Relaxed structures from a DFT study of these cases:
- W on In's site near the interface of amorphous Al2O3 on amorphous In3GaZn2O8
- W on In's site with added H near the interface of amorphous Al2O3 on amorphous In3GaZn2O8

They can include metastable forms and reference structures, such as a clean host or a free molecule. Learned potentials proposed many of the starting structures, and made any amorphous part.

A periodic cell (Al52Ga10In29O158WZn20, charge +3), relaxed in HSE06:
270
Lattice="11 0 0 0 11 0 0 0 26.1985" pbc="T T T"
O 0.37 10.12 0.212
In 8.329 3.508 0.311
O 7.535 9.432 0.292
In 2.568 3.787 0.6
O 5.595 7.137 0.646
Zn 6.848 0.19 0.743
Zn 3.566 0.393 0.758
O 9.291 5.179 1.011
Ga 5.759 5.254 1.06
In 3.533 7.485 1.11
In 9.422 9.151 1.058
O 5.999 3.191 1.187
O 1.381 7.767 1.189
O 3.881 5.224 1.444
In 0.128 6.087 1.375
Zn 0.016 2.559 1.571
O 9.147 2.318 1.79
O 3.308 9.728 1.768
Zn 1.364 9.742 1.932
O 3.342 2.078 1.958
O 1.054 4.067 2.284
O 9.471 7.551 2.436
O 5.882 0.146 2.461
O 0.864 0.902 2.523
O 8.937 10.547 2.573
Zn 8.485 5.765 2.659
In 5.373 2.141 2.814
O 6.549 5.654 2.799
O 3.986 7.309 3.197
Zn 4.088 5.17 3.405
Ga 10.399 0.2 3.459
Ga 2.333 1.587 3.452
Zn 8.813 2.74 3.603
In 4.28 9.511 3.597
O 0.599 6.598 3.689
O 0.303 9.537 3.659
O 9.414 4.532 4.032
In 7.347 10.641 3.99
Ga 10.235 7.834 4.114
O 7.137 1.851 4.171
O 4.72 3.519 4.257
In 0.628 4.522 4.302
Zn 2.372 7.147 4.311
O 6.141 8.993 4.261
O 3.419 0.347 4.353
In 6.396 6.938 4.538
O 10.079 1.519 4.672
O 1.736 2.628 4.867
O 2.684 5.303 4.86
O 8.529 7.224 5.027
O 3.031 8.717 5.323
Zn 1.264 9.536 5.364
O 8.755 10.219 5.58
In 6.228 2.962 5.687
O 6.859 5.012 5.716
O 10.839 8.246 5.932
In 8.94 5.192 5.989
In 3.135 3.822 6.141
Zn 3.65 0.409 6.269
O 0.038 4.932 6.306
O 6.447 0.287 6.379
In 9.046 1.085 6.449
Zn 0.975 1.68 6.434
O 5.343 7.058 6.381
O 4.441 2.218 6.623
O 8.002 2.871 6.838
In 8.838 8.509 6.819
O 1.575 10.739 6.858
Zn 0.362 6.667 7.044
In 3.925 8.219 7.206
Zn 5.889 5.512 7.358
O 9.285 6.585 7.641
O 10.549 1.672 7.684
O 2.017 2.874 7.675
O 4.478 10.316 7.715
O 1.806 7.827 7.873
O 4.212 4.65 8.045
O 7.078 9.056 8.071
W 6.397 10.812 8.064
Ga 0.978 9.561 8.179
O 8.191 0.386 8.397
In 3.882 2.548 8.692
O 10.193 9.279 8.747
O 5.947 1.554 8.832
In 7.75 2.904 8.906
O 6.822 4.841 8.965
In 0.352 3.033 9.087
Zn 8.651 5.672 9.236
O 4.424 8.092 9.309
O 9.485 3.927 9.599
Zn 2.165 7.529 9.831
O 3.207 1.03 9.901
O 1.75 9.677 9.861
In 3.872 10.084 9.984
In 9.352 0.11 10.096
In 4.78 5.185 10.066
O 6.016 10.325 10.065
In 6.513 8.266 10.234
O 1.868 3.739 10.342
Ga 10.115 8.118 10.303
O 10.829 1.427 10.45
O 8.431 7.288 10.371
O 4.631 3.186 10.639
O 0.426 6.901 10.557
Zn 1.476 0.499 10.694
O 7.962 1.738 10.74
Zn 5.973 1.639 10.958
O 3.152 6.338 10.991
O 5.957 6.422 11.221
O 9.811 9.56 11.478
Ga 2.994 2.817 11.594
In 1.4 5.317 11.815
In 9.254 2.878 11.912
Zn 7.894 6.318 12.129
O 3.678 9.528 12.054
O 2.12 1.354 12.318
In 4.432 7.43 12.318
O 10.875 3.959 12.378
O 7.953 4.466 12.533
O 6.208 8.643 12.48
O 5.318 1.241 12.695
O 2.974 4.193 12.791
Zn 5.395 10.359 12.911
O 10.031 1.389 13.31
Ga 9.884 8.995 13.278
O 8.622 7.623 13.401
Ga 0.855 1.445 13.628
O 0.576 8.37 13.688
In 2.404 9.423 13.691
O 0.862 5.685 13.923
O 3.391 7.515 14.009
Al 10.954 4.221 14.111
Ga 5.886 2.075 14.216
O 5.685 3.905 14.212
Al 7.54 4.207 14.246
O 7.708 2.394 14.405
Zn 3.834 4.462 14.413
In 7.093 8.466 14.552
O 1.324 10.952 14.578
O 0.945 2.907 14.726
O 6.278 10.371 14.676
O 9.394 9.935 14.799
O 9.414 4.515 14.908
Al 0.711 7.073 14.913
In 9.129 1.082 15.229
O 7.27 5.709 15.301
O 3.026 9.357 15.718
O 10.159 7.243 15.795
O 5.237 1.556 15.906
O 4.04 5.764 15.925
Al 8.959 5.928 15.918
Al 3.614 7.613 15.878
O 5.609 7.668 15.91
O 1.886 6.846 16.173
Al 6.117 0.036 16.289
O 3.009 3.523 16.267
Al 9.739 8.95 16.282
Al 1.805 10.514 16.296
Al 5.771 5.838 16.38
Al 1.204 2.644 16.502
O 8.049 8.483 16.582
O 10.366 2.077 16.663
Al 2.356 5.181 16.711
O 7.792 0.403 16.773
O 2.028 1.143 16.88
O 0.256 9.702 16.933
Al 4.535 2.856 16.955
O 0.632 4.304 17.051
O 5.748 4.16 17.195
O 5.472 9.829 17.391
Al 9.768 3.549 17.465
O 8.873 5.116 17.475
Al 6.527 8.269 17.479
O 3.822 7.75 17.849
O 8.035 2.858 17.867
O 6.62 6.404 17.942
Al 7.264 4.437 18.112
O 2.566 10.249 18.199
Al 7.897 1.198 18.356
O 4.191 2.014 18.44
Al 4.068 9.399 18.355
O 2.526 5.306 18.454
Al 2.52 1.126 18.713
Al 0.804 9.606 18.679
O 1.403 2.567 18.816
Al 2.695 6.962 18.957
Al 1.101 4.369 19.112
O 6.453 0.586 19.186
O 10.176 3.488 19.244
O 1.308 7.991 19.166
O 6.806 8.543 19.236
O 10.141 9.086 19.302
O 9.32 0.868 19.366
O 0.021 5.735 19.506
O 0.777 0.198 19.573
Al 10.876 1.842 19.568
Al 7.202 6.815 19.68
O 7.487 4.752 19.866
Al 10.653 7.435 19.938
Al 5.048 1.536 19.951
Al 9.415 5.046 20.032
O 8.908 6.812 20.047
O 4.515 9.372 20.144
Al 6.368 9.988 20.305
Al 9.469 10.35 20.285
O 3.346 0.872 20.39
O 3.434 6.791 20.54
O 5.874 2.856 20.939
O 1.856 4.307 20.893
O 5.923 6.407 20.867
O 7.96 10.206 21.09
O 0.438 1.9 21.296
Al 6.098 4.662 21.309
Al 4.815 7.781 21.286
O 5.546 0.377 21.417
Al 0.935 0.185 21.469
Al 3.775 10.485 21.497
Al 2.947 5.504 21.632
O 0.147 7.426 21.649
O 2.065 9.833 21.579
O 9.758 4.678 21.738
O 10.396 10.41 21.764
O 6.157 8.791 21.963
Al 1.395 3.092 22.084
O 4.359 4.588 22.222
Al 6.423 1.726 22.256
Al 1.699 8.153 22.404
Al 0.152 5.762 22.56
O 3.63 8.277 22.588
O 8.114 2.165 22.697
Al 7.567 9.512 22.659
O 7.149 4.791 22.824
O 1.925 6.323 22.797
Al 8.71 3.893 22.917
O 2.776 2.395 22.994
O 0.694 4.065 23.307
O 3.943 10.9 23.328
O 0.978 0.419 23.476
Al 4.13 3.401 23.519
O 8.995 8.865 23.495
Al 10.466 9.992 23.457
O 7.036 10.985 23.646
O 5.57 2.37 23.694
Al 2.617 0.868 23.893
O 0.752 8.8 23.887
O 10.14 5.945 23.998
O 5.036 6.434 24.128
Al 8.347 1.23 24.228
Al 6.567 5.718 24.241
Al 4.134 7.88 24.211
Al 5.374 10.759 24.354
Al 9.316 7.372 24.471
O 9.784 0.284 24.594
O 9.279 3.508 24.566
O 5.378 9.063 24.833
Al 10.979 4.091 24.893
O 7.602 7.056 24.85
O 4.016 3.401 25.307
Al 0.469 0.714 25.355
O 2.832 8.057 25.377
O 2.296 0.771 25.584
Al 5.686 2.6 25.603
O 6.584 4.567 25.598
Al 1.038 8.444 25.64
O 7.442 1.764 25.662
O 5.167 0.747 25.834
O 0.327 2.454 25.828
Al 6.554 8.155 25.805
O 10.277 7.817 25.882
O 1.062 5.013 25.977

A periodic cell (Al52Ga10In29O158WZn20, charge +2, net moment 1 μB), relaxed in HSE06:
270
Lattice="11 0 0 0 11 0 0 0 26.1985" pbc="T T T"
O 0.34 10.048 0.215
O 7.546 9.445 0.27
In 8.278 3.512 0.377
Zn 6.91 0.222 0.715
In 2.591 3.756 0.651
O 5.564 7.174 0.654
Zn 3.594 0.349 0.757
O 9.259 5.16 1.048
In 9.41 9.079 1.046
Ga 5.757 5.287 1.059
In 3.498 7.468 1.101
O 6.016 3.194 1.177
O 1.34 7.705 1.159
O 3.88 5.224 1.431
In 0.113 6.017 1.399
Zn 0.035 2.459 1.621
O 9.159 2.278 1.781
O 3.294 9.691 1.77
O 3.34 2.045 1.945
Zn 1.353 9.691 1.938
O 1.053 4.001 2.297
O 5.934 0.143 2.409
O 9.472 7.507 2.428
O 0.905 0.828 2.559
O 8.95 10.491 2.566
Zn 8.476 5.739 2.716
In 5.388 2.108 2.794
O 6.537 5.668 2.794
O 3.933 7.276 3.183
Zn 4.116 5.177 3.41
Ga 10.406 0.124 3.474
Ga 2.372 1.557 3.481
Zn 8.829 2.691 3.601
In 4.248 9.444 3.608
O 0.576 6.526 3.672
O 0.301 9.464 3.659
In 7.347 10.622 3.99
O 9.41 4.487 4.058
Ga 10.218 7.775 4.126
O 7.144 1.826 4.172
O 4.766 3.522 4.181
O 6.136 8.967 4.208
O 3.559 0.366 4.327
In 0.638 4.456 4.325
Zn 2.333 7.108 4.321
O 10.084 1.482 4.627
In 6.417 6.937 4.572
O 1.775 2.587 4.898
O 2.689 5.269 4.853
O 8.532 7.198 5.028
O 2.982 8.696 5.29
Zn 1.218 9.495 5.403
In 6.273 3.046 5.628
O 8.729 10.221 5.599
O 6.859 5.07 5.723
O 10.811 8.178 5.932
In 8.959 5.101 6.043
Zn 4.142 0.48 6.151
In 3.111 3.867 6.221
O 6.264 0.212 6.348
O 0.084 4.895 6.318
In 9.105 1.094 6.438
O 5.286 7.065 6.366
Zn 1.099 1.598 6.508
O 4.534 2.354 6.607
O 8.064 2.937 6.767
In 8.834 8.482 6.855
O 1.321 10.674 6.885
Zn 0.355 6.633 7.073
In 3.896 8.264 7.203
Zn 5.87 5.548 7.375
O 10.562 1.875 7.595
O 2.099 2.821 7.729
O 9.303 6.515 7.651
O 4.356 10.3 7.721
O 1.786 7.797 7.894
O 4.19 4.693 8.07
O 7.18 8.98 8.137
W 6.436 10.814 8.081
Ga 0.931 9.511 8.227
O 8.247 0.474 8.371
In 3.98 2.531 8.701
O 10.166 9.228 8.803
O 5.992 1.635 8.858
In 7.78 2.862 8.866
O 6.827 4.832 8.942
In 0.37 3.033 9.103
Zn 8.641 5.641 9.259
O 4.404 8.065 9.317
O 9.467 3.892 9.661
Zn 2.2 7.521 9.847
O 1.766 9.67 9.874
In 3.881 10.108 9.928
O 3.241 1.08 9.981
O 6.018 10.31 10.018
In 9.318 0.088 10.13
In 4.777 5.21 10.072
In 6.53 8.232 10.125
Ga 10.119 8.087 10.348
O 10.845 1.377 10.39
O 1.844 3.757 10.365
O 8.456 7.241 10.408
O 0.459 6.903 10.602
Zn 1.486 0.474 10.702
O 4.639 3.227 10.663
O 7.977 1.698 10.797
Zn 5.99 1.7 10.963
O 3.165 6.334 11.035
O 5.973 6.444 11.21
O 9.808 9.544 11.51
Ga 2.99 2.789 11.567
In 1.41 5.313 11.842
In 9.249 2.91 11.891
O 3.691 9.555 12.038
Zn 7.88 6.332 12.145
O 2.1 1.344 12.324
In 4.455 7.48 12.295
O 10.86 3.979 12.407
O 6.235 8.662 12.485
O 7.954 4.481 12.569
O 5.328 1.26 12.694
O 2.949 4.144 12.804
Zn 5.417 10.378 12.878
O 10.024 1.403 13.307
Ga 9.887 8.987 13.299
O 8.632 7.609 13.446
Ga 0.844 1.451 13.628
O 0.586 8.377 13.708
In 2.416 9.439 13.679
O 0.874 5.682 13.963
O 3.412 7.539 14
Al 10.951 4.226 14.138
Ga 5.886 2.08 14.221
O 5.684 3.911 14.231
Al 7.537 4.21 14.271
O 7.702 2.404 14.439
Zn 3.833 4.466 14.395
In 7.085 8.489 14.543
O 1.322 10.956 14.577
O 0.941 2.905 14.735
O 6.277 10.395 14.675
O 9.395 9.942 14.811
Al 0.716 7.084 14.931
O 9.421 4.513 14.967
In 9.134 1.087 15.223
O 7.27 5.709 15.323
O 3.033 9.371 15.719
O 10.169 7.256 15.821
O 5.234 1.567 15.916
O 4.037 5.772 15.911
Al 8.954 5.956 15.938
Al 3.619 7.627 15.864
O 5.608 7.678 15.909
O 1.897 6.868 16.186
Al 6.12 0.05 16.291
O 3.008 3.532 16.273
Al 9.738 8.963 16.294
Al 1.808 10.525 16.287
Al 5.763 5.848 16.378
Al 1.213 2.652 16.504
O 8.049 8.483 16.586
O 10.372 2.078 16.665
Al 2.361 5.194 16.704
O 7.799 0.408 16.771
O 2.039 1.151 16.88
O 0.261 9.718 16.931
Al 4.532 2.869 16.957
O 0.636 4.319 17.036
O 5.737 4.176 17.202
Al 9.768 3.57 17.424
O 5.473 9.839 17.389
O 8.875 5.146 17.503
Al 6.523 8.277 17.476
O 8.033 2.881 17.841
O 6.608 6.417 17.943
O 3.827 7.755 17.854
Al 7.255 4.455 18.109
O 2.57 10.264 18.203
Al 7.898 1.223 18.342
Al 4.065 9.407 18.347
O 4.194 2.038 18.449
O 2.527 5.313 18.452
Al 2.528 1.144 18.711
Al 0.809 9.624 18.672
O 1.41 2.583 18.809
Al 2.689 6.971 18.956
Al 1.09 4.382 19.095
O 6.45 0.616 19.165
O 10.186 3.501 19.201
O 1.309 8.01 19.162
O 6.794 8.556 19.236
O 10.135 9.102 19.278
O 9.318 0.889 19.353
O 0.018 5.763 19.456
O 0.772 0.212 19.564
Al 10.874 1.859 19.551
Al 7.191 6.826 19.681
O 7.476 4.771 19.86
Al 10.644 7.451 19.913
Al 5.059 1.57 19.964
Al 9.413 5.058 19.969
O 8.902 6.825 20.027
O 4.507 9.39 20.138
Al 6.358 10.016 20.284
Al 9.464 10.367 20.262
O 3.338 0.904 20.394
O 3.411 6.802 20.551
O 1.824 4.33 20.907
O 5.913 6.425 20.873
O 5.882 2.876 20.962
O 7.952 10.228 21.062
O 0.433 1.909 21.284
Al 6.113 4.675 21.324
Al 4.803 7.799 21.289
O 5.553 0.407 21.394
Al 0.932 0.195 21.461
Al 3.776 10.516 21.477
O 9.811 4.649 21.642
O 0.131 7.443 21.626
O 2.066 9.844 21.566
Al 2.922 5.52 21.651
O 10.388 10.418 21.743
O 6.134 8.829 21.968
Al 1.359 3.11 22.09
O 4.34 4.607 22.235
Al 6.476 1.734 22.286
Al 1.678 8.161 22.389
Al 0.089 5.766 22.522
O 3.601 8.266 22.59
Al 7.537 9.589 22.647
O 8.14 2.302 22.696
O 7.156 4.864 22.839
O 1.86 6.315 22.811
O 2.74 2.422 23.022
Al 8.797 4.101 22.986
O 0.62 4.051 23.336
O 3.954 10.924 23.295
Al 10.426 9.997 23.433
O 0.981 0.418 23.454
Al 4.119 3.411 23.523
O 8.949 8.902 23.476
O 7.029 0.09 23.586
O 5.564 2.396 23.695
O 9.803 5.891 23.773
Al 2.618 0.86 23.88
O 0.718 8.804 23.867
Al 8.478 1.448 24.236
Al 6.525 5.758 24.248
O 4.984 6.45 24.151
Al 4.114 7.915 24.216
Al 5.389 10.81 24.327
Al 9.223 7.379 24.411
O 9.795 0.304 24.578
O 9.318 3.375 24.611
O 5.358 9.11 24.823
O 7.534 7.105 24.857
Al 0.053 3.829 24.959
O 4.001 3.392 25.316
Al 0.497 0.598 25.355
O 2.799 8.059 25.368
O 2.318 0.632 25.562
Al 5.679 2.6 25.596
O 6.579 4.606 25.602
Al 1 8.398 25.617
O 7.445 1.79 25.655
O 5.172 0.764 25.824
O 10.248 7.747 25.803
Al 6.514 8.2 25.816
O 0.396 2.311 25.878
O 1.015 4.907 25.985

A periodic cell (Al52Ga10In29O158WZn20, charge +1, net moment 2 μB), relaxed in HSE06:
270
Lattice="11 0 0 0 11 0 0 0 26.1985" pbc="T T T"
O 0.345 10.05 0.201
O 7.552 9.454 0.251
In 8.256 3.521 0.401
O 5.552 7.182 0.633
Zn 6.931 0.236 0.706
In 2.594 3.753 0.656
Zn 3.603 0.351 0.761
O 9.262 5.166 1.03
In 9.411 9.076 1.046
Ga 5.753 5.297 1.054
In 3.486 7.473 1.098
O 1.329 7.707 1.145
O 6.019 3.191 1.164
O 3.878 5.228 1.42
In 0.123 6.004 1.417
Zn 0.031 2.45 1.628
O 9.152 2.28 1.78
O 3.294 9.688 1.76
O 3.337 2.045 1.936
Zn 1.353 9.695 1.937
O 1.051 3.997 2.289
O 5.945 0.154 2.384
O 9.474 7.504 2.419
O 0.904 0.822 2.553
O 8.953 10.497 2.55
Zn 8.482 5.739 2.713
In 5.39 2.108 2.793
O 6.542 5.67 2.77
O 3.916 7.274 3.172
Zn 4.119 5.186 3.41
Ga 10.404 0.116 3.479
Ga 2.373 1.554 3.481
Zn 8.825 2.689 3.609
In 4.237 9.433 3.614
O 0.573 6.516 3.656
O 0.3 9.458 3.653
O 9.411 4.487 4.049
In 7.343 10.621 3.981
Ga 10.219 7.766 4.124
O 7.142 1.823 4.174
O 4.773 3.528 4.164
O 6.14 8.959 4.169
O 3.566 0.365 4.315
In 0.638 4.445 4.329
Zn 2.326 7.104 4.333
O 10.091 1.486 4.622
In 6.424 6.936 4.573
O 2.683 5.264 4.843
O 1.776 2.584 4.896
O 8.539 7.193 5.02
O 2.981 8.693 5.29
Zn 1.215 9.491 5.405
In 6.265 3.048 5.628
O 8.735 10.22 5.581
O 6.856 5.072 5.717
O 10.819 8.167 5.925
In 8.958 5.089 6.047
Zn 4.127 0.477 6.151
In 3.104 3.883 6.236
O 6.25 0.19 6.34
O 0.086 4.886 6.321
In 9.103 1.094 6.433
O 5.291 7.078 6.367
Zn 1.104 1.592 6.508
O 4.523 2.353 6.598
O 8.069 2.942 6.761
In 8.837 8.483 6.85
O 1.334 10.668 6.888
Zn 0.353 6.626 7.085
In 3.892 8.263 7.215
Zn 5.871 5.557 7.373
O 10.566 1.85 7.602
O 2.094 2.819 7.734
O 9.307 6.515 7.65
O 4.345 10.307 7.735
O 1.784 7.794 7.906
O 4.191 4.692 8.07
O 7.178 8.982 8.134
W 6.428 10.815 8.076
Ga 0.934 9.51 8.235
O 8.237 0.478 8.362
In 3.98 2.531 8.699
O 10.166 9.231 8.814
O 5.983 1.633 8.851
In 7.775 2.862 8.861
O 6.827 4.836 8.946
In 0.367 3.034 9.095
Zn 8.643 5.643 9.257
O 4.398 8.069 9.338
O 9.468 3.891 9.669
Zn 2.215 7.511 9.853
O 1.764 9.681 9.884
In 3.876 10.121 9.936
O 3.228 1.101 10.005
O 6.015 10.314 10.024
In 9.307 0.075 10.124
In 4.796 5.211 10.073
In 6.536 8.23 10.112
O 10.817 1.393 10.412
O 1.84 3.747 10.373
O 8.468 7.237 10.418
Ga 10.133 8.083 10.356
O 0.476 6.902 10.624
Zn 1.458 0.475 10.705
O 4.648 3.228 10.668
O 7.969 1.698 10.797
Zn 5.992 1.705 10.965
O 3.177 6.322 11.051
O 5.987 6.447 11.229
O 9.831 9.537 11.527
Ga 2.993 2.763 11.555
In 1.42 5.3 11.847
In 9.273 2.908 11.857
Zn 7.884 6.322 12.145
O 3.695 9.561 12.051
O 2.091 1.327 12.333
In 4.461 7.488 12.293
O 10.862 3.986 12.425
O 6.24 8.667 12.511
O 7.978 4.472 12.59
O 5.326 1.265 12.704
O 2.943 4.11 12.81
Zn 5.423 10.384 12.879
O 10.021 1.412 13.322
Ga 9.892 8.971 13.304
O 8.64 7.59 13.467
Ga 0.841 1.447 13.634
O 0.591 8.369 13.732
In 2.416 9.439 13.681
O 0.893 5.667 13.994
O 3.417 7.539 14.005
Ga 5.887 2.077 14.232
O 5.689 3.91 14.244
Al 10.955 4.219 14.154
Al 7.547 4.199 14.284
Zn 3.84 4.469 14.38
O 7.697 2.399 14.479
In 7.086 8.493 14.538
O 1.316 10.95 14.588
O 6.285 10.403 14.685
O 0.942 2.895 14.75
O 9.396 9.934 14.816
Al 0.723 7.076 14.947
O 9.435 4.5 15.01
In 9.14 1.08 15.227
O 7.276 5.694 15.341
O 3.037 9.371 15.728
O 10.179 7.25 15.842
O 5.234 1.564 15.93
O 4.037 5.765 15.906
Al 3.623 7.625 15.861
O 5.611 7.672 15.911
Al 8.955 5.959 15.953
O 1.905 6.87 16.204
Al 6.126 0.051 16.299
O 3.006 3.526 16.287
Al 9.74 8.958 16.296
Al 1.807 10.521 16.289
Al 5.762 5.841 16.378
Al 1.217 2.647 16.516
O 8.053 8.47 16.591
O 10.377 2.069 16.682
Al 2.367 5.19 16.703
O 7.806 0.4 16.782
O 2.043 1.144 16.888
O 0.261 9.717 16.938
Al 4.53 2.865 16.966
O 0.637 4.318 17.043
O 5.73 4.174 17.214
Al 9.768 3.575 17.409
O 5.475 9.835 17.39
O 8.877 5.154 17.525
Al 6.523 8.271 17.474
O 8.032 2.884 17.834
O 6.605 6.411 17.946
O 3.833 7.75 17.856
Al 7.253 4.456 18.11
O 2.57 10.26 18.213
Al 7.899 1.228 18.342
Al 4.066 9.403 18.343
O 4.192 2.036 18.46
O 2.529 5.311 18.453
Al 2.527 1.141 18.718
Al 0.81 9.626 18.676
O 1.412 2.584 18.808
Al 2.687 6.97 18.951
Al 1.085 4.384 19.085
O 6.449 0.618 19.161
O 10.186 3.504 19.192
O 1.307 8.01 19.162
O 6.793 8.553 19.233
O 10.135 9.106 19.283
O 9.316 0.895 19.357
O 0.018 5.768 19.447
Al 10.873 1.863 19.545
O 0.77 0.216 19.563
Al 7.186 6.824 19.68
O 7.474 4.767 19.862
Al 10.64 7.452 19.91
Al 5.059 1.567 19.972
Al 9.411 5.059 19.952
O 8.899 6.826 20.022
O 4.504 9.387 20.134
Al 6.354 10.014 20.279
Al 9.462 10.373 20.263
O 3.329 0.905 20.402
O 3.406 6.804 20.549
O 1.814 4.335 20.907
O 5.907 6.42 20.868
O 5.887 2.867 20.969
O 7.948 10.231 21.056
O 0.429 1.915 21.28
Al 6.112 4.668 21.322
Al 4.801 7.797 21.286
O 5.547 0.399 21.384
Al 0.933 0.202 21.463
Al 3.771 10.51 21.476
O 9.814 4.655 21.628
Al 2.918 5.521 21.646
O 0.125 7.444 21.622
O 2.058 9.841 21.554
O 10.386 10.428 21.743
O 6.136 8.823 21.957
Al 1.351 3.116 22.09
O 4.336 4.605 22.223
Al 6.487 1.714 22.299
Al 1.673 8.167 22.385
Al 0.084 5.769 22.514
O 3.598 8.276 22.582
Al 7.527 9.6 22.643
O 8.147 2.318 22.689
O 7.153 4.874 22.834
O 1.855 6.319 22.806
O 2.735 2.434 23.019
Al 8.801 4.13 22.982
O 0.607 4.056 23.336
O 3.949 10.93 23.289
O 0.989 0.425 23.445
Al 10.418 10.005 23.432
Al 4.12 3.416 23.519
O 8.94 8.912 23.468
O 7.005 0.102 23.557
O 5.563 2.403 23.689
O 9.776 5.891 23.752
Al 2.621 0.873 23.878
O 0.713 8.811 23.856
O 4.973 6.451 24.123
Al 8.532 1.525 24.245
Al 6.515 5.766 24.242
Al 4.11 7.919 24.21
Al 5.385 10.815 24.322
Al 9.21 7.386 24.401
O 9.802 0.323 24.568
O 9.318 3.37 24.605
O 7.522 7.114 24.845
O 5.354 9.114 24.811
Al 0.056 3.826 24.967
O 4 3.396 25.308
Al 0.505 0.597 25.356
O 2.792 8.061 25.356
O 2.325 0.642 25.559
O 7.452 1.801 25.642
Al 5.678 2.602 25.588
O 6.572 4.614 25.593
Al 0.993 8.4 25.61
O 5.174 0.77 25.813
O 10.239 7.758 25.781
Al 6.511 8.213 25.812
O 0.389 2.307 25.876
O 1.017 4.908 25.98
